Relaxed crystal structures

CsAu2Sb (P4/nmm), relaxed in r2SCAN+rVV10:
{"group": "P4/nmm", "origin": 2, "cell": {"a": 6.508, "c": 6.316}, "sites": [["Cs", "2b", 0.75, 0.25, 0.5], ["Au", "4d", 0, 0, 0], ["Sb", "2c", 0.25, 0.25, 0.2103]]}

Cs3Au3SbAs (R3m), relaxed in r2SCAN+rVV10:
{"group": "R3m", "cell": {"a": 6.639, "c": 21.566}, "sites": [["Cs", "3a", 0, 0, 0.5], ["Cs", "3a", 0, 0, 0.0819], ["Cs", "3a", 0, 0, 0.9123], ["Au", "9b", 0.4899, 0.5101, -0.0067], ["As", "3a", 0, 0, 0.2459], ["Sb", "3a", 0, 0, 0.7383]]}

Cs3Au3SbP (R3m), relaxed in r2SCAN+rVV10:
{"group": "R3m", "cell": {"a": 6.658, "c": 21.203}, "sites": [["Cs", "3a", 0, 0, 0.5], ["Cs", "3a", 0, 0, 0.0859], ["Cs", "3a", 0, 0, 0.9137], ["Au", "9b", 0.4894, 0.5106, -0.0078], ["P", "3a", 0, 0, 0.2514], ["Sb", "3a", 0, 0, 0.7383]]}

Cs3Au3SbAs (R-3m), relaxed in r2SCAN+rVV10:
{"group": "R-3m", "cell": {"a": 6.636, "c": 43.145}, "sites": [["Cs", "3a", 0, 0, 0], ["Cs", "3b", 0, 0, 0.5], ["Cs", "6c", 0, 0, 0.2088], ["Cs", "6c", 0, 0, 0.2935], ["Au", "18h", 0.1758, 0.3516, 0.0817], ["Sb", "6c", 0, 0, 0.1212], ["As", "6c", 0, 0, 0.375]]}

Cs3Au3SbAs (P21/m), relaxed in r2SCAN+rVV10:
{"group": "P2_1/m", "cell": {"a": 11.44, "b": 6.616, "c": 8.148, "beta": 117.68}, "sites": [["Cs", "2e", 0.756, 0.25, 0.5045], ["Cs", "2e", 0.3468, 0.25, 0.2708], ["Cs", "2e", 0.1768, 0.25, 0.7628], ["Au", "2a", 0, 0, 0], ["Au", "2b", 0.5, 0, 0], ["Au", "2e", 0.7446, 0.25, -0.0015], ["Sb", "2e", -0.0018, 0.25, 0.2521], ["As", "2e", 0.5058, 0.25, 0.7736]]}
